Relaxed structures from a DFT study of a Si vacancy near the interface of SiO2 on 4H-SiC(11-20)

They can include metastable forms and reference structures, such as a clean host or a free molecule. Learned potentials proposed many of the starting structures, and made any amorphous part.

A periodic cell (C80H4O57Si105, charge +2), relaxed in r2SCAN:
246
Lattice="10.6618 0 0 0 10.0772 0 0.455 0.5969 26.1351" pbc="T T T"
C 8.104 2.122 0.535
Si 2.802 0.167 0.616
C 2.827 2.085 0.59
C 6.427 9.523 0.643
Si 8.124 0.225 0.722
Si 4.573 5.197 0.718
C 4.551 7.086 0.673
Si 6.341 7.631 0.701
Si 1.022 2.641 0.758
Si 6.335 2.735 0.767
C 0.934 4.539 0.785
C 6.34 4.609 0.831
Si 9.924 5.363 0.785
C 10.043 7.231 0.764
C 1.085 9.52 0.766
Si 1.17 7.678 0.895
Si 9.025 2.739 2.126
Si 0.128 0.182 2.226
Si 5.442 0.159 2.171
Si 3.695 2.675 2.179
C 3.684 4.558 2.247
Si 3.709 7.719 2.247
C 3.673 9.624 2.209
C 5.463 2.046 2.269
C 0.122 2.065 2.265
C 9.03 4.629 2.277
Si 1.909 5.17 2.286
Si 7.256 5.234 2.315
C 7.271 7.12 2.3
Si 9.049 7.782 2.256
C 9.016 9.667 2.25
C 1.972 7.041 2.391
Si 2.804 0.176 3.748
C 8.133 2.096 3.726
Si 8.131 0.206 3.759
C 2.795 2.066 3.75
Si 1.008 2.689 3.79
Si 6.36 2.694 3.772
C 1.018 4.573 3.829
C 6.351 4.588 3.827
Si 4.575 5.202 3.773
Si 9.909 5.222 3.807
C 4.609 7.1 3.772
C 9.89 7.125 3.834
Si 6.352 7.73 3.832
C 1.027 9.614 3.786
C 6.366 9.615 3.778
Si 1.045 7.724 3.85
Si 0.13 0.177 5.318
Si 5.449 0.229 5.251
C 0.119 2.065 5.328
C 5.463 2.077 5.318
Si 3.671 2.694 5.294
Si 9.015 2.704 5.279
C 3.696 4.588 5.324
C 9.013 4.596 5.338
Si 1.919 5.211 5.343
Si 3.778 7.719 5.314
C 3.724 9.609 5.324
C 8.973 9.622 5.322
Si 7.232 5.168 5.358
C 1.981 7.107 5.376
Si 8.997 7.73 5.379
C 7.134 7.141 5.538
Si 2.798 0.177 6.836
Si 8.147 0.228 6.842
C 2.792 2.067 6.833
C 8.123 2.082 6.837
C 4.847 7.131 6.842
C 6.37 7.288 6.848
Si 1.009 2.693 6.862
Si 6.348 2.674 6.855
C 6.355 4.528 6.867
C 1.027 4.578 6.872
Si 4.606 5.166 6.855
Si 9.921 5.212 6.862
C 9.944 7.107 6.854
Si 1.06 7.734 6.871
C 1.022 9.622 6.85
C 7.129 7.133 8.159
Si 8.997 7.723 8.329
C 3.72 9.607 8.343
Si 5.445 0.227 8.414
C 5.457 2.078 8.39
C 10.78 2.07 8.401
Si 3.667 2.695 8.373
Si 9.012 2.699 8.398
C 3.698 4.587 8.385
C 9.016 4.593 8.386
Si 1.92 5.213 8.402
Si 7.234 5.166 8.378
C 1.974 7.11 8.375
Si 3.771 7.718 8.373
C 8.973 9.613 8.362
Si 10.787 10.256 8.382
C 2.788 2.062 9.894
C 8.119 2.069 9.921
Si 6.353 2.695 9.949
C 1.03 4.586 9.933
C 6.361 4.587 9.922
Si 4.581 5.204 9.938
Si 9.915 5.215 9.924
C 4.589 7.095 9.906
C 9.898 7.112 9.874
Si 1.039 7.732 9.91
Si 6.338 7.719 9.853
C 1.012 9.623 9.91
C 6.357 9.61 9.87
Si 2.794 10.249 9.916
Si 8.128 10.254 9.923
Si 1.01 2.696 9.954
Si 3.667 2.685 11.44
C 9.037 4.584 11.447
C 1.918 7.109 11.444
C 7.28 7.111 11.374
Si 3.694 7.716 11.435
Si 9.053 7.741 11.442
C 3.676 9.607 11.44
C 9.011 9.626 11.44
C 5.446 2.07 11.469
C 10.777 2.085 11.506
Si 9.008 2.697 11.472
C 3.695 4.565 11.458
Si 1.926 5.214 11.482
Si 7.263 5.213 11.461
Si 5.434 10.258 11.451
Si 10.787 10.264 11.477
C 2.739 2.04 12.912
C 4.646 7.04 12.889
Si 6.381 7.741 12.926
C 8.088 2.053 12.989
Si 6.336 2.695 13.041
C 1.082 4.627 13.046
C 6.38 4.578 13.004
Si 4.597 5.162 13.013
Si 9.952 5.236 12.974
C 9.949 7.119 12.982
Si 1.069 7.748 13.013
C 0.998 9.624 13.002
C 6.308 9.632 12.961
Si 2.762 10.239 12.994
Si 8.087 10.234 12.986
Si 1.021 2.731 13.072
Si 3.57 2.599 14.447
Si 8.977 2.736 14.45
Si 3.857 7.684 14.401
C 9.037 4.615 14.472
Si 7.29 5.304 14.492
C 2.074 7.211 14.526
C 7.261 7.163 14.471
Si 9.019 7.706 14.52
C 3.721 9.525 14.475
C 8.988 9.562 14.459
Si 10.698 10.223 14.518
C 5.36 2.044 14.561
C 10.722 2.042 14.589
C 3.726 4.502 14.592
Si 1.994 5.332 14.608
Si 5.449 10.225 14.578
H 8.495 9.937 15.365
H 2.865 2.075 15.631
O 4.764 7.261 15.724
O 6.436 5.009 15.848
O 0.957 5.057 15.825
O 9.701 6.928 15.835
O 3.064 9.478 15.799
O 6.21 9.463 15.815
O 5.47 2.693 15.873
Si 10.013 5.316 15.922
O 0.563 9.466 15.859
O 8.447 2.34 15.962
O 0.333 2.436 15.992
Si 4.991 4.287 16.005
Si 6.3 7.816 15.97
Si 1.785 8.407 15.973
Si 9.678 2.803 16.954
O 9.59 4.426 17.216
O 4.363 4.617 17.436
O 6.955 7.476 17.414
O 1.658 7.601 17.35
O 9.682 2.059 18.346
Si 7.167 8.102 18.919
Si 4.55 4.279 19.004
Si 1.724 7.782 18.959
O 8.607 8.854 18.974
O 5.852 9.026 19.129
O 3.3 8.033 19.221
O 3.984 2.816 19.29
O 6.117 4.314 19.372
O 0.622 8.904 19.357
O 3.734 10.43 19.626
O 1.394 6.458 19.84
Si 9.315 2.101 19.921
O 3.751 5.329 19.907
Si 4.41 9.011 19.856
Si 9.828 9.195 20.008
Si 3.299 1.737 20.247
O 7.764 2.44 20.151
O 7.196 7.066 20.155
O 1.705 1.97 20.253
O 9.682 0.648 20.472
O 10.167 3.196 20.743
Si 6.88 3.683 20.655
Si 2.462 5.696 20.804
Si 0.993 2.966 21.307
O 7.745 4.85 21.347
O 1.757 4.385 21.413
O 9.711 8.392 21.4
O 4.609 8.634 21.416
Si 7.174 6.334 21.599
O 3.71 1.785 21.81
O 5.825 3.221 21.768
O 3.012 6.607 22.035
O 5.655 6.337 22.178
Si 4.411 7.354 22.382
Si 4.995 2.196 22.671
O 1.012 2.291 22.796
O 8.097 6.988 22.762
Si 8.98 8.339 22.827
O 5.874 0.901 23.023
O 7.987 9.564 23.171
Si 7.176 0.65 23.937
O 4.416 7.882 23.917
O 8.058 2.017 23.954
O 4.54 2.9 24.048
O 10.125 8.265 23.986
O 10.037 3.77 24.06
Si 0.856 3.126 24.16
O 2.216 4.024 24.361
O 7.585 4.563 24.456
Si 8.638 3.301 24.738
Si 3.64 3.673 25.114
Si 3.964 8.35 25.374
Si 10.301 8.978 25.41
O 6.474 10.466 25.419
O 4.318 5.099 25.544
Si 7.776 5.802 25.511
O 7.473 7.431 25.525
O 0.976 9.944 25.542
O 3.874 9.989 25.494
O 0.758 2.448 25.642
O 9.161 10.121 25.551
O 9.384 5.654 25.689
O 2.481 7.739 25.729
H 6.008 2.888 25.751
H 1.913 5.533 26.047

A periodic cell (C80H4O57Si105, charge +2), relaxed in r2SCAN:
246
Lattice="10.6618 0 0 0 10.0772 0 0.455 0.5969 26.1351" pbc="T T T"
C 8.125 2.096 0.515
Si 2.827 0.148 0.613
C 2.85 2.066 0.587
Si 6.366 7.611 0.637
C 6.443 9.504 0.61
Si 8.145 0.199 0.696
Si 4.597 5.174 0.71
C 4.582 7.065 0.67
C 10.091 7.205 0.729
Si 1.045 2.62 0.752
Si 6.354 2.704 0.752
C 0.963 4.519 0.774
C 6.361 4.577 0.798
Si 9.952 5.338 0.759
C 1.111 9.5 0.753
Si 1.212 7.658 0.884
Si 9.043 2.71 2.111
Si 5.464 0.129 2.152
Si 0.144 0.163 2.21
Si 3.715 2.657 2.179
C 3.713 4.543 2.244
C 7.318 7.081 2.205
Si 9.092 7.761 2.199
C 3.695 9.606 2.208
C 9.032 9.643 2.227
C 0.141 2.045 2.255
C 5.483 2.019 2.259
C 9.055 4.601 2.253
Si 1.939 5.149 2.28
Si 7.281 5.195 2.272
Si 3.758 7.708 2.251
C 2.025 7.022 2.384
Si 2.81 0.171 3.745
Si 8.142 0.184 3.742
C 2.81 2.062 3.747
C 8.147 2.071 3.709
Si 6.43 7.715 3.703
Si 6.366 2.642 3.778
Si 1.023 2.671 3.786
C 1.043 4.554 3.819
C 6.367 4.561 3.792
Si 4.592 5.186 3.782
Si 9.942 5.189 3.778
C 4.675 7.086 3.82
C 9.95 7.093 3.762
Si 1.086 7.718 3.828
C 1.035 9.603 3.768
C 6.383 9.582 3.756
Si 0.131 0.157 5.306
C 5.477 2.015 5.327
C 0.121 2.05 5.321
Si 3.694 2.68 5.304
Si 9.009 2.659 5.282
C 3.716 4.598 5.338
C 9.037 4.575 5.316
Si 7.272 5.13 5.291
Si 1.929 5.203 5.344
Si 9.053 7.717 5.253
Si 3.764 7.759 5.342
C 3.679 9.621 5.301
C 8.978 9.592 5.299
Si 5.456 10.177 5.311
C 1.974 7.102 5.377
Si 2.779 0.185 6.843
C 8.099 2.03 6.829
C 2.782 2.076 6.834
Si 6.348 2.677 6.842
C 6.368 4.604 6.829
C 9.858 7.108 6.827
Si 1.001 2.695 6.863
C 1.014 4.586 6.867
Si 9.901 5.21 6.861
Si 4.62 5.25 6.874
C 4.8 7.22 6.902
Si 1.019 7.743 6.86
C 6.313 9.383 6.888
C 1.001 9.624 6.854
Si 8.1 10.19 6.863
C 6.127 7.895 7.23
C 7.076 7.227 8.208
Si 10.772 0.197 8.399
C 5.451 2.077 8.377
C 10.762 2.092 8.402
Si 3.662 2.709 8.376
Si 8.98 2.703 8.387
C 3.692 4.609 8.383
C 8.977 4.618 8.377
Si 1.902 5.218 8.405
Si 7.192 5.259 8.367
C 1.906 7.118 8.385
Si 3.67 7.772 8.429
Si 8.959 7.778 8.352
C 3.655 9.641 8.391
C 8.997 9.641 8.391
Si 5.418 10.259 8.426
C 2.767 2.091 9.903
C 8.097 2.091 9.925
Si 6.327 2.715 9.943
C 1.004 4.605 9.937
C 6.335 4.615 9.913
Si 4.555 5.227 9.947
Si 9.885 5.231 9.921
C 4.553 7.125 9.921
C 9.858 7.128 9.882
Si 0.993 7.756 9.93
Si 6.298 7.781 9.947
C 0.984 9.646 9.934
C 6.318 9.65 9.935
Si 2.756 10.278 9.942
Si 8.103 10.277 9.938
Si 0.988 2.717 9.958
C 7.252 7.128 11.415
C 5.421 2.102 11.479
C 10.752 2.107 11.513
Si 3.642 2.711 11.45
Si 8.983 2.718 11.476
C 3.667 4.591 11.467
C 9.009 4.606 11.451
Si 1.898 5.235 11.489
Si 7.233 5.229 11.464
C 1.884 7.131 11.456
Si 3.659 7.744 11.459
Si 9.024 7.764 11.459
C 3.649 9.633 11.465
C 8.98 9.648 11.46
Si 5.41 10.29 11.485
Si 10.757 10.286 11.492
C 2.713 2.063 12.923
C 4.616 7.064 12.908
C 8.062 2.075 12.998
C 6.353 4.601 13.012
Si 4.569 5.185 13.024
Si 9.924 5.256 12.981
C 9.921 7.14 12.996
Si 1.04 7.771 13.027
Si 6.349 7.768 12.96
C 0.97 9.646 13.019
C 6.278 9.658 12.997
Si 2.735 10.263 13.014
Si 8.058 10.256 13.006
Si 6.31 2.718 13.051
Si 0.994 2.752 13.078
C 1.054 4.648 13.053
Si 3.829 7.707 14.42
Si 3.544 2.62 14.458
Si 8.951 2.757 14.458
C 9.01 4.636 14.481
Si 7.263 5.325 14.502
C 2.046 7.232 14.537
C 7.234 7.185 14.493
Si 8.992 7.728 14.536
C 3.693 9.549 14.497
C 8.962 9.583 14.478
Si 10.672 10.243 14.535
C 5.334 2.066 14.575
C 10.697 2.062 14.597
C 3.7 4.523 14.602
Si 1.967 5.352 14.616
Si 5.422 10.247 14.605
H 8.469 9.956 15.384
H 2.84 2.096 15.642
O 4.736 7.28 15.742
O 0.931 5.076 15.833
O 9.676 6.947 15.849
O 3.036 9.495 15.822
O 6.179 9.483 15.846
O 5.443 2.716 15.886
O 6.41 5.029 15.857
Si 9.987 5.335 15.931
O 0.536 9.484 15.878
O 8.426 2.359 15.973
O 0.313 2.459 15.998
Si 4.963 4.309 16.014
Si 6.273 7.836 15.989
Si 1.758 8.424 15.986
Si 9.659 2.821 16.961
O 9.567 4.444 17.227
O 4.339 4.634 17.449
O 6.936 7.488 17.427
O 1.647 7.602 17.356
O 9.678 2.07 18.35
Si 7.17 8.118 18.923
Si 4.55 4.265 19.006
Si 1.739 7.778 18.963
O 8.62 8.857 18.963
O 5.862 9.052 19.148
O 3.324 8.002 19.213
O 4.031 2.778 19.269
O 6.119 4.323 19.364
O 0.646 8.912 19.36
O 3.688 10.402 19.629
Si 9.311 2.096 19.924
O 3.734 5.277 19.936
O 1.401 6.462 19.853
Si 4.41 9.004 19.856
Si 9.844 9.194 19.996
O 7.757 2.43 20.15
Si 3.305 1.731 20.234
O 1.719 2.012 20.234
O 7.206 7.078 20.154
O 9.688 0.643 20.47
Si 6.882 3.683 20.643
O 10.159 3.186 20.757
Si 2.456 5.69 20.823
Si 0.991 2.97 21.31
O 7.758 4.845 21.326
O 1.721 4.402 21.448
O 9.729 8.375 21.379
O 4.611 8.628 21.417
Si 7.191 6.328 21.587
O 3.722 1.778 21.796
O 5.824 3.234 21.76
O 3.026 6.6 22.046
O 5.673 6.33 22.169
Si 4.429 7.344 22.379
Si 5.01 2.189 22.654
O 1.03 2.267 22.787
O 8.125 6.967 22.75
Si 9.004 8.319 22.808
O 5.904 0.898 22.985
O 8.007 9.542 23.148
Si 7.198 0.633 23.904
O 8.095 1.99 23.93
O 4.454 7.869 23.916
O 4.561 2.872 24.044
O 10.158 8.25 23.958
O 10.066 3.753 24.055
Si 0.881 3.103 24.152
O 2.241 4 24.353
O 7.609 4.531 24.427
Si 8.664 3.275 24.719
Si 3.663 3.65 25.108
Si 3.996 8.334 25.369
Si 10.344 8.959 25.382
O 6.495 10.448 25.384
O 4.337 5.078 25.538
Si 7.793 5.775 25.474
O 7.473 7.401 25.46
O 1.013 9.93 25.524
O 3.905 9.972 25.492
O 9.191 10.088 25.535
O 0.782 2.427 25.636
H 6.027 2.848 25.739
O 9.4 5.642 25.67
O 2.516 7.718 25.717
H 1.947 5.51 26.038

A periodic cell (C80H4O57Si105, charge +4), relaxed in r2SCAN:
246
Lattice="10.6618 0 0 0 10.0772 0 0.455 0.5969 26.1351" pbc="T T T"
C 8.074 2.149 0.517
Si 2.779 0.206 0.584
C 2.798 2.118 0.57
C 4.514 7.115 0.647
C 6.384 9.554 0.586
Si 8.101 0.259 0.698
Si 0.993 2.667 0.735
Si 6.304 2.764 0.747
Si 4.54 5.223 0.692
Si 6.307 7.652 0.65
C 1.049 9.557 0.729
C 0.901 4.565 0.769
C 6.307 4.635 0.808
Si 9.887 5.378 0.769
C 10.009 7.253 0.751
Si 1.131 7.685 0.878
Si 5.415 0.202 2.127
Si 8.994 2.759 2.116
Si 0.088 0.203 2.219
C 0.094 2.087 2.248
Si 3.666 2.708 2.159
C 3.651 4.592 2.228
C 7.239 7.139 2.245
Si 3.676 7.752 2.214
Si 9.012 7.804 2.238
C 3.641 9.655 2.175
C 8.981 9.691 2.228
C 5.433 2.085 2.255
C 8.997 4.651 2.267
Si 1.874 5.193 2.268
Si 7.218 5.25 2.297
C 1.937 7.073 2.376
Si 2.767 0.211 3.718
Si 8.099 0.234 3.741
C 2.77 2.1 3.736
C 8.106 2.12 3.717
Si 6.307 7.791 3.726
C 6.323 9.657 3.703
Si 0.986 2.714 3.778
Si 6.33 2.72 3.771
C 0.987 4.597 3.818
C 6.32 4.62 3.828
Si 4.544 5.231 3.754
Si 9.873 5.239 3.803
C 4.569 7.134 3.751
C 9.848 7.143 3.821
Si 0.994 7.75 3.828
C 0.998 9.639 3.757
Si 5.417 0.19 5.229
Si 3.673 7.778 5.249
Si 0.11 0.201 5.296
C 0.097 2.091 5.322
C 5.452 2.08 5.327
Si 3.663 2.714 5.284
Si 8.979 2.714 5.282
C 3.685 4.615 5.319
C 8.969 4.625 5.341
Si 1.899 5.22 5.331
Si 8.953 7.788 5.347
C 3.656 9.648 5.272
C 8.993 9.653 5.286
Si 7.184 5.267 5.358
C 1.911 7.119 5.36
C 7.075 7.235 5.48
C 6.121 7.907 6.445
Si 2.777 0.19 6.823
C 8.094 2.034 6.842
C 2.778 2.08 6.826
Si 4.617 5.258 6.825
C 4.796 7.228 6.778
C 6.306 9.395 6.77
C 1 9.629 6.841
Si 8.094 10.197 6.813
Si 0.999 2.702 6.852
Si 6.345 2.688 6.859
C 1.009 4.59 6.871
C 6.365 4.614 6.902
Si 9.897 5.215 6.855
C 9.858 7.111 6.874
Si 1.02 7.748 6.872
Si 3.755 7.763 8.338
Si 5.448 10.182 8.344
C 5.466 2.022 8.376
C 10.775 2.061 8.403
Si 3.685 2.689 8.352
Si 9.001 2.664 8.384
C 3.713 4.602 8.364
C 9.032 4.579 8.405
Si 7.269 5.148 8.44
Si 1.927 5.212 8.39
C 1.967 7.111 8.371
Si 9.072 7.722 8.442
C 3.672 9.625 8.365
C 8.977 9.589 8.378
Si 10.786 10.244 8.384
C 8.126 2.048 9.933
C 2.795 2.064 9.89
Si 1.018 2.687 9.945
Si 6.356 2.653 9.924
C 1.051 4.573 9.938
Si 4.594 5.194 9.917
Si 9.945 5.19 9.941
C 4.652 7.086 9.857
C 9.955 7.086 9.941
Si 1.081 7.731 9.924
C 1.018 9.619 9.923
C 6.373 9.573 9.882
Si 2.796 10.248 9.911
Si 8.134 10.235 9.929
C 6.37 4.563 9.953
Si 6.421 7.694 9.951
Si 3.676 2.675 11.421
Si 3.74 7.708 11.423
C 3.695 9.593 11.445
C 5.454 2.04 11.472
C 10.787 2.071 11.515
Si 9.018 2.679 11.472
C 3.719 4.556 11.457
C 9.057 4.561 11.468
Si 1.95 5.201 11.479
Si 7.288 5.178 11.488
C 1.967 7.095 11.451
C 7.325 7.073 11.454
Si 9.094 7.725 11.49
C 9.024 9.609 11.457
Si 5.457 10.219 11.452
Si 10.8 10.251 11.48
C 2.756 2.026 12.911
C 4.679 7.032 12.898
C 8.093 2.026 13.015
Si 6.349 2.673 13.004
C 6.394 4.543 13.032
Si 4.62 5.147 13.008
Si 9.978 5.221 12.993
C 9.99 7.105 13.019
Si 1.109 7.738 13.019
Si 6.418 7.715 12.974
C 1.021 9.613 13.008
C 6.333 9.606 12.982
Si 2.784 10.226 12.988
Si 8.115 10.21 13.004
Si 1.028 2.724 13.066
C 1.108 4.616 13.053
Si 3.554 2.607 14.437
Si 3.902 7.651 14.423
Si 8.993 2.726 14.467
C 9.067 4.6 14.492
Si 7.323 5.274 14.519
C 7.291 7.134 14.516
C 2.114 7.214 14.539
C 3.733 9.535 14.508
C 9.011 9.545 14.482
Si 10.726 10.209 14.525
C 5.369 2 14.627
C 10.743 2.028 14.598
C 3.752 4.487 14.593
Si 2.016 5.321 14.612
Si 9.056 7.686 14.558
Si 5.522 10.171 14.598
H 8.533 9.93 15.392
H 2.889 2.07 15.642
O 4.793 7.233 15.744
O 5.531 2.662 15.846
O 0.992 5.051 15.833
O 6.242 9.424 15.85
O 3.099 9.48 15.795
O 6.462 4.949 15.867
O 9.739 6.912 15.867
O 0.601 9.472 15.869
O 8.467 2.323 15.972
O 0.349 2.423 15.988
Si 4.992 4.291 16.019
Si 10.045 5.3 15.952
Si 6.337 7.776 16.02
Si 1.804 8.402 16
Si 9.693 2.78 16.979
O 9.623 4.402 17.234
O 4.344 4.575 17.432
O 6.976 7.419 17.45
O 1.678 7.589 17.358
O 9.686 2.018 18.353
Si 4.538 4.269 19.021
Si 1.723 7.781 18.98
Si 7.172 8.085 18.951
O 8.608 8.842 18.973
O 5.851 9.007 19.108
O 3.297 8.039 19.221
O 3.948 2.817 19.292
O 6.112 4.302 19.349
O 0.617 8.905 19.346
O 3.756 10.433 19.619
O 1.386 6.454 19.843
Si 9.303 2.083 19.932
O 3.749 5.345 19.892
Si 4.416 9.008 19.855
Si 9.825 9.185 20.012
O 7.752 2.43 20.14
Si 3.277 1.723 20.247
O 1.681 1.938 20.244
O 7.191 7.063 20.188
O 9.665 0.633 20.49
Si 6.869 3.675 20.644
O 10.157 3.191 20.73
Si 2.457 5.687 20.802
Si 0.983 2.952 21.293
O 1.764 4.361 21.388
O 7.731 4.834 21.35
O 9.708 8.364 21.392
O 4.62 8.619 21.408
Si 7.165 6.315 21.623
O 5.784 3.226 21.734
O 3.673 1.782 21.812
O 3.004 6.598 22.032
O 5.647 6.322 22.203
Si 4.403 7.344 22.378
Si 4.967 2.206 22.652
O 0.986 2.291 22.789
O 8.095 6.973 22.781
Si 8.969 8.33 22.814
O 5.86 0.913 22.982
O 7.979 9.564 23.149
Si 7.162 0.661 23.886
O 8.045 2.026 23.933
O 4.391 7.895 23.904
O 4.523 2.911 24.035
O 10.013 3.796 24.042
O 10.114 8.273 23.977
Si 0.829 3.146 24.139
O 2.188 4.045 24.341
O 7.551 4.574 24.437
Si 8.613 3.321 24.708
Si 3.615 3.697 25.084
Si 3.929 8.377 25.347
Si 10.26 8.982 25.396
O 6.453 10.492 25.377
O 4.289 5.124 25.52
Si 7.743 5.822 25.478
O 7.435 7.453 25.482
O 0.943 9.974 25.544
O 3.839 10.018 25.465
O 9.149 10.149 25.537
O 0.728 2.469 25.626
H 5.982 2.895 25.735
O 9.349 5.681 25.673
O 2.439 7.775 25.707
H 1.879 5.555 26.028

A periodic cell (C80H4O57Si105, charge +1, net moment 1 μB), relaxed in r2SCAN:
246
Lattice="10.6618 0 0 0 10.0772 0 0.455 0.5969 26.1351" pbc="T T T"
C 8.103 2.12 0.535
Si 2.806 0.157 0.628
C 2.827 2.08 0.597
C 6.423 9.524 0.636
Si 8.122 0.22 0.721
Si 4.572 5.189 0.737
C 4.553 7.079 0.698
Si 6.343 7.63 0.71
Si 1.02 2.636 0.769
Si 6.332 2.73 0.782
C 0.93 4.534 0.788
C 6.336 4.602 0.839
Si 9.918 5.358 0.793
C 10.044 7.227 0.758
C 1.087 9.515 0.766
Si 1.173 7.672 0.898
Si 9.019 2.737 2.139
Si 0.127 0.177 2.226
Si 5.453 0.158 2.175
Si 3.698 2.668 2.193
C 3.681 9.616 2.214
C 9.015 9.666 2.241
C 5.462 2.047 2.277
C 0.119 2.059 2.267
C 3.679 4.554 2.259
C 9.021 4.627 2.279
Si 1.905 5.164 2.294
Si 7.245 5.228 2.332
C 7.263 7.113 2.297
Si 3.713 7.717 2.28
Si 9.042 7.78 2.251
C 1.979 7.036 2.392
C 8.132 2.099 3.728
C 6.361 9.625 3.737
Si 2.806 0.154 3.755
Si 8.134 0.208 3.765
C 2.794 2.051 3.755
Si 1.005 2.68 3.797
Si 6.353 2.685 3.803
C 1.002 4.562 3.822
C 6.347 4.593 3.849
Si 4.575 5.193 3.793
Si 9.894 5.221 3.814
C 4.612 7.093 3.846
C 9.903 7.122 3.804
Si 1.025 7.726 3.828
Si 6.378 7.758 3.849
C 1.032 9.612 3.775
Si 0.137 0.183 5.309
C 5.466 2.027 5.339
C 0.118 2.072 5.329
Si 3.684 2.657 5.303
Si 9.004 2.714 5.294
C 3.665 4.569 5.319
C 8.992 4.609 5.342
Si 1.885 5.191 5.34
Si 3.65 7.705 5.33
Si 9.028 7.764 5.34
C 3.705 9.58 5.328
C 9.027 9.646 5.303
Si 5.497 10.187 5.313
Si 7.217 5.272 5.38
C 1.903 7.086 5.365
C 7.209 7.214 5.499
Si 2.793 0.164 6.838
Si 8.151 0.181 6.843
C 2.784 2.054 6.835
C 8.112 2.085 6.839
C 6.778 7.903 6.845
C 6.427 9.44 6.834
Si 1.005 2.688 6.864
Si 6.335 2.692 6.857
C 1.007 4.572 6.873
C 6.305 4.617 6.868
Si 4.519 5.166 6.858
Si 9.899 5.224 6.863
C 9.917 7.119 6.855
Si 1.009 7.737 6.871
C 1.021 9.622 6.851
C 7.206 7.216 8.197
C 3.702 9.579 8.343
C 5.461 2.032 8.373
C 10.778 2.079 8.404
Si 3.68 2.659 8.368
Si 9 2.711 8.386
C 3.666 4.57 8.395
C 8.994 4.607 8.383
Si 1.886 5.194 8.408
Si 7.221 5.274 8.355
C 1.897 7.089 8.387
Si 3.643 7.704 8.363
Si 9.029 7.761 8.368
C 9.028 9.64 8.381
Si 5.493 10.189 8.352
Si 10.794 10.265 8.393
C 4.595 7.091 9.836
Si 6.366 7.755 9.836
C 2.788 2.05 9.893
C 8.118 2.077 9.921
Si 6.346 2.691 9.922
C 1.014 4.577 9.942
C 6.357 4.598 9.903
Si 4.582 5.198 9.923
Si 9.9 5.217 9.92
C 9.91 7.112 9.904
Si 1.02 7.737 9.933
C 1.018 9.624 9.924
C 6.351 9.627 9.91
Si 2.796 10.23 9.913
Si 8.13 10.26 9.917
Si 1.006 2.689 9.951
Si 3.669 2.68 11.431
C 3.691 4.564 11.45
C 9.028 4.586 11.449
Si 7.252 5.214 11.447
C 1.927 7.107 11.445
C 7.273 7.111 11.377
Si 3.699 7.719 11.404
Si 9.046 7.744 11.447
C 3.684 9.604 11.441
C 9.008 9.63 11.448
Si 5.447 10.26 11.447
C 5.447 2.077 11.467
C 10.772 2.084 11.509
Si 9.001 2.699 11.464
Si 1.923 5.212 11.476
Si 10.784 10.264 11.477
C 2.737 2.038 12.908
C 4.648 7.039 12.865
Si 6.383 7.745 12.919
C 8.085 2.054 12.991
Si 6.333 2.695 13.033
C 1.079 4.627 13.045
C 6.377 4.578 13.002
Si 4.595 5.161 12.999
Si 9.946 5.236 12.968
C 9.95 7.119 12.988
Si 1.071 7.748 13.009
C 1 9.624 13.005
C 6.307 9.636 12.973
Si 2.765 10.236 12.986
Si 8.086 10.235 12.987
Si 1.018 2.729 13.065
Si 3.569 2.598 14.439
Si 8.974 2.736 14.445
Si 3.857 7.684 14.379
C 9.035 4.615 14.472
Si 7.286 5.305 14.485
C 2.076 7.21 14.523
C 7.26 7.164 14.47
Si 9.019 7.708 14.52
C 3.724 9.524 14.47
C 8.989 9.563 14.464
Si 10.7 10.221 14.517
C 5.357 2.044 14.559
C 10.721 2.041 14.588
C 3.725 4.503 14.586
Si 1.991 5.331 14.6
Si 5.451 10.224 14.575
H 8.498 9.937 15.371
H 2.865 2.082 15.627
O 4.762 7.256 15.706
O 6.435 5.012 15.846
O 0.956 5.061 15.823
O 9.696 6.929 15.842
O 3.067 9.478 15.797
O 6.202 9.463 15.825
O 5.47 2.696 15.872
Si 10.01 5.318 15.916
O 0.566 9.465 15.863
O 8.447 2.342 15.963
O 0.334 2.436 15.994
Si 4.989 4.289 15.995
Si 6.297 7.816 15.962
Si 1.791 8.407 15.965
Si 9.678 2.807 16.949
O 9.593 4.429 17.216
O 1.668 7.603 17.348
O 4.364 4.617 17.432
O 6.94 7.477 17.416
O 9.679 2.065 18.346
Si 7.164 8.102 18.916
Si 4.554 4.282 18.998
Si 1.729 7.786 18.954
O 8.607 8.854 18.971
O 5.856 9.033 19.144
O 3.303 8.04 19.228
O 3.985 2.821 19.294
O 6.12 4.314 19.367
O 0.624 8.907 19.35
O 3.738 10.436 19.635
O 1.4 6.464 19.84
Si 9.315 2.104 19.919
O 3.756 5.333 19.904
Si 4.412 9.016 19.868
Si 9.829 9.196 20.003
O 7.196 7.064 20.149
O 7.764 2.443 20.157
Si 3.302 1.743 20.254
O 1.708 1.973 20.258
O 9.682 0.649 20.466
O 10.169 3.198 20.741
Si 6.879 3.688 20.656
Si 2.469 5.701 20.803
Si 0.994 2.97 21.311
O 7.745 4.854 21.345
O 1.759 4.389 21.405
O 9.719 8.392 21.394
O 4.604 8.639 21.429
Si 7.176 6.339 21.597
O 3.712 1.79 21.816
O 5.814 3.233 21.762
O 3.017 6.608 22.037
O 5.658 6.343 22.176
Si 4.414 7.357 22.397
Si 4.999 2.205 22.677
O 1.012 2.297 22.798
O 8.101 6.997 22.752
Si 8.985 8.346 22.824
O 5.887 0.913 23.01
O 7.994 9.576 23.149
Si 7.185 0.655 23.934
O 8.065 2.024 23.95
O 4.422 7.875 23.932
O 10.129 8.271 23.98
O 4.543 2.906 24.052
O 10.038 3.772 24.064
Si 0.857 3.129 24.169
O 2.222 4.021 24.36
O 7.585 4.565 24.458
Si 8.639 3.304 24.751
Si 3.641 3.67 25.128
Si 3.97 8.344 25.395
Si 10.303 8.977 25.412
O 6.478 10.457 25.403
Si 7.769 5.798 25.525
O 7.462 7.426 25.523
O 0.979 9.942 25.538
O 3.88 9.982 25.5
O 9.16 10.12 25.542
O 0.761 2.446 25.645
O 4.316 5.098 25.554
O 9.379 5.651 25.693
O 2.483 7.734 25.729
H 6.01 2.883 25.76
H 1.908 5.529 26.051
